Relaxed point defects in InAl3Sb4 (P-43m)

Each is one defect in a periodic cell, named by the atoms that it adds and removes. Nearby atoms may have rearranged, and its site needn't be the most stable one. Unless it was free, the lattice is the bulk crystal's, which may come from another functional.

Ni in place of one Al atom (Al17In6NiSb24, charge -1, atomic moments summing to 1.5 μB), loosely relaxed in r2SCAN+rVV10:
48
Lattice="-6.2446 -6.2446 6.2446 -6.2446 6.2446 6.2446 -6.2446 0 -12.4892" pbc="T T T"
Sb -7.861 -1.58 -10.857
Al -9.369 0.037 -9.323
Sb -7.862 1.74 -7.91
Sb -10.874 -1.614 -7.842
Al -9.334 -3.144 -6.254
In -6.275 0.067 -6.318
In -12.459 -6.179 -6.18
In -12.529 -0.083 -6.174
Al -9.401 3.102 -6.232
Sb -7.838 -1.578 -4.667
Sb -10.867 -4.519 -4.578
Sb -10.901 1.592 -4.623
Sb -14.021 -1.729 -4.483
Ni -12.49 -3.247 -3.134
Al -15.589 -0.034 -3.129
Al -9.398 -0.038 -3.113
Al -3.124 0.019 -3.122
Al -12.491 3.125 -3.122
Al -6.247 3.121 -3.133
Sb -10.966 -1.739 -1.76
Sb -7.844 -4.628 -1.614
Sb -17.144 -1.585 -1.58
Sb -4.632 -1.613 -1.62
Sb -14.08 1.592 -1.619
Sb -7.876 1.608 -1.626
Sb -10.871 4.661 -1.63
Al -9.398 -3.094 -0.053
In -12.445 -0.082 -0.076
In -6.255 0.004 -0.005
Al -9.378 3.134 -0.007
Sb -10.875 -4.624 1.587
Sb -14.101 -1.61 1.593
Sb -7.873 -1.616 1.599
Sb -10.892 1.589 1.58
Sb -4.649 1.614 1.619
Sb -7.857 4.635 1.62
Al -6.251 -3.122 3.132
Al -15.604 0.031 3.082
Al -9.371 0.01 3.12
Al -12.492 3.127 3.092
Al -6.252 3.123 3.154
Sb -10.865 -1.619 4.642
Sb -7.866 -4.621 4.661
Sb -7.852 1.586 4.669
In -12.477 0.005 6.246
Al -9.343 -3.091 6.303
Al -9.359 3.136 6.258
Sb -10.863 1.61 7.872

Ni in place of one Al atom (Al17In6NiSb24, charge +1, atomic moments summing to 1.3 μB), relaxed in r2SCAN+rVV10:
48
Lattice="-6.2446 -6.2446 6.2446 -6.2446 6.2446 6.2446 -6.2446 0 -12.4892" pbc="T T T"
Sb -7.86 -1.576 -10.848
Sb -10.842 -1.592 -7.863
Sb -7.836 1.799 -7.927
Sb -10.918 4.666 -7.795
Al -9.326 -3.115 -6.277
In -6.216 0.091 -6.319
In -12.515 -6.153 -6.182
In -12.504 -0.101 -6.193
Al -9.41 3.141 -6.206
Sb -7.822 -1.574 -4.697
Sb -10.917 -4.445 -4.551
Sb -10.908 1.57 -4.624
Sb -14.079 -1.796 -4.537
Al -9.382 -0.056 -3.153
Ni -12.495 -3.125 -3.117
Al -15.599 -0.058 -3.092
Al -3.124 -0.009 -3.126
Al -12.491 3.128 -3.122
Al -6.281 3.118 -3.124
Sb -10.908 -1.796 -1.702
Sb -7.813 -4.613 -1.609
Sb -4.624 -1.633 -1.621
Sb -14.075 1.572 -1.62
Sb -7.893 1.58 -1.629
Sb -10.87 4.662 -1.639
In -12.472 -0.097 -0.056
Al -9.33 -3.144 0.021
In -6.252 -0.016 -0.022
Al -9.37 3.126 -0.019
Sb -10.877 -4.614 1.623
Sb -14.137 -1.582 1.624
Sb -7.844 -1.612 1.619
Sb -10.869 1.568 1.559
Sb -4.683 1.633 1.609
Sb -7.861 4.616 1.619
Al -6.214 -3.125 3.12
Al -9.369 -0.006 3.12
Al -15.623 0.081 3.133
Al -3.115 0.081 3.11
Al -12.471 3.121 3.066
Al -6.273 3.119 3.18
Sb -7.863 -4.614 4.619
Sb -10.89 -1.616 4.62
Sb -7.869 1.564 4.689
Al -9.406 -3.144 6.225
In -12.476 -0.013 6.26
Al -9.362 3.128 6.269
Sb -10.841 1.582 7.875

Ni in place of one Al atom (Al17In6NiSb24, charge -2, atomic moments summing to 0.8 μB), loosely relaxed in r2SCAN+rVV10:
48
Lattice="-6.2446 -6.2446 6.2446 -6.2446 6.2446 6.2446 -6.2446 0 -12.4892" pbc="T T T"
Sb -7.841 -1.568 -10.862
Al -9.325 0.071 -9.31
Sb -7.779 1.77 -7.94
Sb -10.836 -1.601 -7.845
Sb -10.873 4.626 -7.838
In -6.32 0.06 -6.297
In -12.415 -6.189 -6.203
Al -9.365 -3.196 -6.242
Al -9.371 3.051 -6.245
Sb -7.863 -1.612 -4.657
Sb -10.959 -4.482 -4.555
Sb -14.03 -1.779 -4.551
Sb -10.9 1.564 -4.619
Al -15.56 -0.081 -3.167
Al -6.278 3.128 -3.15
Ni -12.486 -3.13 -3.125
Al -6.259 -3.116 -3.131
Al -9.424 -0.081 -3.078
Al -3.125 0.015 -3.123
Al -12.492 3.109 -3.122
Sb -10.952 -1.778 -1.688
Sb -7.869 -4.619 -1.6
Sb -4.633 -1.611 -1.607
Sb -14.082 1.564 -1.625
Sb -7.884 1.599 -1.626
Sb -10.891 4.675 -1.628
In -12.434 -0.091 -0.055
Al -9.381 -3.074 0.008
In -6.254 0.015 0.007
Al -9.386 3.143 -0.022
Sb -10.888 -4.636 1.6
Sb -14.142 -1.596 1.599
Sb -7.845 -1.603 1.642
Sb -10.897 1.613 1.587
Sb -4.623 1.624 1.602
Sb -7.858 4.635 1.608
Al -6.219 -3.116 3.149
Al -9.371 0.035 3.124
Al -15.655 0.072 3.065
Al -6.239 3.122 3.133
Sb -7.851 -4.636 4.643
Sb -10.892 -1.609 4.604
Sb -7.842 1.609 4.665
Al -9.355 -3.075 6.242
In -12.481 0.014 6.235
In -6.298 -0.097 6.299
Al -9.351 3.143 6.272
Sb -10.855 1.6 7.872

Ni in place of one Al atom (Al17In6NiSb24, atomic moments summing to 2 μB), relaxed in r2SCAN+rVV10:
48
Lattice="-6.2446 -6.2446 6.2446 -6.2446 6.2446 6.2446 -6.2446 0 -12.4892" pbc="T T T"
Al -9.355 0.024 -9.357
Sb -10.875 -1.607 -7.851
Sb -7.796 1.701 -7.944
In -6.25 0.031 -6.292
Al -9.35 3.113 -6.259
In -12.481 -6.211 -6.203
Al -9.387 -3.13 -6.225
In -12.507 -0.046 -6.205
Sb -7.856 -1.591 -4.657
Sb -10.882 1.608 -4.643
Sb -10.953 -4.533 -4.536
Sb -14.038 -1.706 -4.53
Ni -12.495 -3.121 -3.113
Al -15.592 -0.018 -3.114
Al -9.386 -0.012 -3.131
Al -3.125 0.008 -3.124
Al -12.494 3.122 -3.121
Al -6.252 3.123 -3.124
Sb -10.936 -1.707 -1.715
Sb -7.844 -4.631 -1.615
Sb -17.125 -1.597 -1.588
Sb -4.633 -1.619 -1.625
Sb -14.105 1.609 -1.598
Sb -7.87 1.604 -1.616
Sb -10.869 4.638 -1.622
Al -9.381 -3.121 -0.025
In -12.473 -0.048 -0.046
In -6.248 -0.008 -0.008
Al -9.366 3.126 0
Sb -10.884 -4.628 1.601
Sb -14.109 -1.6 1.608
Sb -7.867 -1.617 1.602
Sb -1.619 -1.604 1.618
Sb -10.879 1.59 1.586
Sb -4.647 1.613 1.617
Sb -7.855 4.631 1.622
Al -6.243 -3.126 3.123
Al -15.629 0.031 3.112
Al -9.368 0 3.119
Al -12.492 3.12 3.092
Al -6.248 3.121 3.15
Sb -7.857 -4.629 4.645
Sb -10.866 -1.617 4.638
Sb -7.859 1.59 4.656
In -12.482 -0.006 6.247
Al -9.37 3.123 6.248
Al -9.354 -3.119 6.273
Sb -10.865 1.601 7.864

Ni in place of one Al atom (Al17In6NiSb24, charge +2, atomic moments summing to 0.7 μB), relaxed in r2SCAN+rVV10:
48
Lattice="-6.2446 -6.2446 6.2446 -6.2446 6.2446 6.2446 -6.2446 0 -12.4892" pbc="T T T"
Sb -7.877 -1.583 -10.839
Sb -7.882 1.795 -7.983
Sb -10.872 -1.612 -7.836
In -6.183 0.122 -6.357
Al -9.315 -3.088 -6.251
In -12.5 -0.109 -6.153
Al -9.416 3.16 -6.222
In -12.544 -6.123 -6.128
Sb -7.8 -1.535 -4.712
Sb -10.905 1.595 -4.63
Sb -10.858 -4.445 -4.478
Sb -14.101 -1.775 -4.435
Al -9.338 0.002 -3.179
Ni -12.491 -3.155 -3.113
Al -15.636 -0.001 -3.054
Al -3.118 0.004 -3.119
Al -12.489 3.14 -3.116
Al -6.247 3.121 -3.114
Sb -10.872 -1.785 -1.795
Sb -7.776 -4.619 -1.626
Sb -4.619 -1.626 -1.63
Sb -14.074 1.599 -1.6
Sb -7.874 1.607 -1.621
Sb -10.851 4.657 -1.638
Sb -17.18 -1.538 -1.522
In -12.473 -0.113 -0.092
Al -9.314 -3.163 -0.019
In -6.25 -0.02 -0.026
Al -9.361 3.127 0.002
Sb -10.861 1.545 1.549
Sb -10.861 -4.597 1.61
Sb -14.103 -1.606 1.605
Sb -7.859 -1.611 1.6
Sb -4.705 1.629 1.633
Sb -7.857 4.622 1.639
Al -12.458 3.13 3.038
Al -6.24 -3.123 3.12
Al -15.564 0.036 3.146
Al -9.364 -0.017 3.124
Al -3.163 0.038 3.11
Al -6.278 3.129 3.214
Sb -7.869 -4.593 4.649
Sb -10.867 -1.615 4.646
Sb -7.871 1.547 4.707
Al -9.41 -3.152 6.277
In -12.469 -0.021 6.272
Al -9.368 3.126 6.259
Sb -10.857 1.605 7.878

Ni in place of one Al atom (Al35In12NiSb48, charge -3), relaxed in r2SCAN+rVV10:
96
Lattice="6.2446 12.4892 6.2446 6.2446 6.2446 -12.4892 -6.2446 12.4892 -6.2446" pbc="T T T"
Sb 1.509 20.485 -16.994
Al 0.003 15.629 -15.62
Al 3.072 24.902 -15.547
Sb 1.6 17.159 -14.112
Sb 4.592 20.34 -14.123
In -0.101 18.796 -12.571
Al 3.059 21.915 -12.559
In 0.022 12.495 -12.506
Al -3.122 15.603 -12.478
Al 3.104 15.619 -12.522
In 6.229 24.983 -12.497
Al 3.193 9.427 -12.431
In 6.135 12.419 -12.437
Sb 1.639 14.094 -10.882
Sb -1.595 17.114 -10.885
Sb 4.647 17.103 -10.892
Sb 1.612 20.329 -10.925
Sb 4.624 23.345 -10.902
Sb 4.768 10.719 -10.733
Ni 6.25 9.337 -9.378
Al 0.038 9.356 -9.371
Al 3.185 12.416 -9.446
Al 0.006 15.585 -9.388
Al 6.253 15.567 -9.374
Al 3.113 18.721 -9.399
Al 0.002 21.838 -9.409
Al 6.251 21.867 -9.377
Al 3.132 24.968 -9.381
Al 3.181 6.273 -9.292
Sb 4.734 8 -8.013
Sb 7.729 10.718 -8.019
Sb 1.648 10.867 -7.861
Sb -1.609 14.095 -7.876
Sb 4.642 14.054 -7.866
Sb 1.617 17.105 -7.866
Sb 7.855 17.105 -7.859
Sb 4.636 20.331 -7.88
Sb 7.873 23.342 -7.853
Sb 1.608 23.353 -7.87
Sb 4.63 26.592 -7.868
Sb 10.881 20.335 -7.829
Al 3.172 9.277 -6.296
In 6.353 12.416 -6.319
In 0.003 12.46 -6.276
Al 3.14 15.573 -6.266
In -0.016 18.705 -6.251
Al 3.133 21.841 -6.256
In 0.016 6.244 -6.238
In -6.144 12.547 -6.185
Al -3.164 15.521 -6.207
Al 9.391 15.615 -6.225
In 6.274 18.749 -6.237
Sb 4.648 10.871 -4.688
Sb 4.647 17.107 -4.653
Sb 4.657 23.353 -4.655
Sb 1.633 7.845 -4.617
Sb -1.608 10.866 -4.642
Sb 1.61 14.083 -4.641
Sb 7.857 14.099 -4.636
Sb -1.636 17.109 -4.646
Sb 10.892 17.156 -4.644
Sb 1.616 20.326 -4.649
Sb 7.902 20.339 -4.629
Al 3.131 12.443 -3.151
Al -3.176 12.521 -3.214
Al 0.004 3.112 -3.093
Al 3.108 6.193 -3.112
Al -0.005 9.344 -3.138
Al -0.023 15.592 -3.137
Al 6.256 15.597 -3.117
Al 3.129 18.707 -3.132
Al 0.009 21.838 -3.124
Al 3.14 24.947 -3.126
Sb 1.602 4.625 -1.568
Sb 4.63 7.848 -1.635
Sb -1.62 7.859 -1.63
Sb 1.608 10.858 -1.614
Sb 4.615 14.085 -1.631
Sb 1.597 17.11 -1.618
Sb 7.856 17.112 -1.612
Sb -1.63 20.346 -1.635
Sb 4.641 20.332 -1.632
Sb 1.607 23.355 -1.623
Al 3.109 9.328 0.005
In -0.017 12.499 -0.029
In 6.248 12.484 -0.006
Al 3.12 15.6 -0.001
Al 3.132 21.847 -0.015
Sb 1.609 7.802 1.601
Sb 4.634 10.862 1.599
Sb 1.616 14.081 1.615
Sb 7.858 14.085 1.623
Sb 4.64 17.111 1.607
Sb 1.613 20.343 1.601
Al 3.143 12.479 3.141
Al 3.118 18.723 3.12
